Relaxed structures: Cu3Sn with Co on 3 of 30 Cu sites and Zn on 5 of 10 Sn sites

The cell and atoms relaxed within their starting symmetry. The learned potential PET-MAD chose the sites of any additives.

The crystal (Co3Cu27Sn5Zn5), relaxed in r2SCAN:
{"group": "Pm", "cell": {"a": 5.292, "b": 4.248, "c": 23.061, "beta": 96.41}, "sites": [["Co", "1a", 0.3571, 0, 0.2334], ["Co", "1b", 0.3244, 0.5, 0.167], ["Co", "1b", 0.8372, 0.5, 0.1652], ["Cu", "1a", 0.0793, 0, 0.6336], ["Cu", "1a", 0.1663, 0, 0.8311], ["Cu", "1a", 0.2525, 0, 0.0203], ["Cu", "1a", 0.478, 0, 0.4431], ["Cu", "1a", 0.5558, 0, 0.6332], ["Cu", "1a", 0.57, 0, 0.1396], ["Cu", "1a", 0.6654, 0, 0.8311], ["Cu", "1a", 0.6758, 0, 0.3462], ["Cu", "1a", 0.7647, 0, 0.0208], ["Cu", "1a", 0.772, 0, 0.5386], ["Cu", "1a", 0.8678, 0, 0.2334], ["Cu", "1a", 0.87, 0, 0.7382], ["Cu", "1a", 0.9624, 0, 0.9266], ["Cu", "1a", 0.9709, 0, 0.4421], ["Cu", "1b", 0.0259, 0.5, 0.0528], ["Cu", "1b", 0.0418, 0.5, 0.5675], ["Cu", "1b", 0.1221, 0.5, 0.2618], ["Cu", "1b", 0.1418, 0.5, 0.7678], ["Cu", "1b", 0.2235, 0.5, 0.957], ["Cu", "1b", 0.2374, 0.5, 0.4719], ["Cu", "1b", 0.3338, 0.5, 0.6664], ["Cu", "1b", 0.4313, 0.5, 0.8627], ["Cu", "1b", 0.4493, 0.5, 0.379], ["Cu", "1b", 0.5287, 0.5, 0.567], ["Cu", "1b", 0.6267, 0.5, 0.768], ["Cu", "1b", 0.7325, 0.5, 0.9573], ["Cu", "1b", 0.9347, 0.5, 0.3774], ["Sn", "1a", 0.0639, 0, 0.1279], ["Sn", "1a", 0.1743, 0, 0.3384], ["Sn", "1b", 0.5303, 0.5, 0.0646], ["Sn", "1b", 0.6269, 0.5, 0.2695], ["Sn", "1b", 0.8337, 0.5, 0.6676], ["Zn", "1a", 0.2694, 0, 0.5368], ["Zn", "1a", 0.3682, 0, 0.7343], ["Zn", "1a", 0.4628, 0, 0.9257], ["Zn", "1b", 0.7409, 0.5, 0.4738], ["Zn", "1b", 0.9305, 0.5, 0.8614]]}
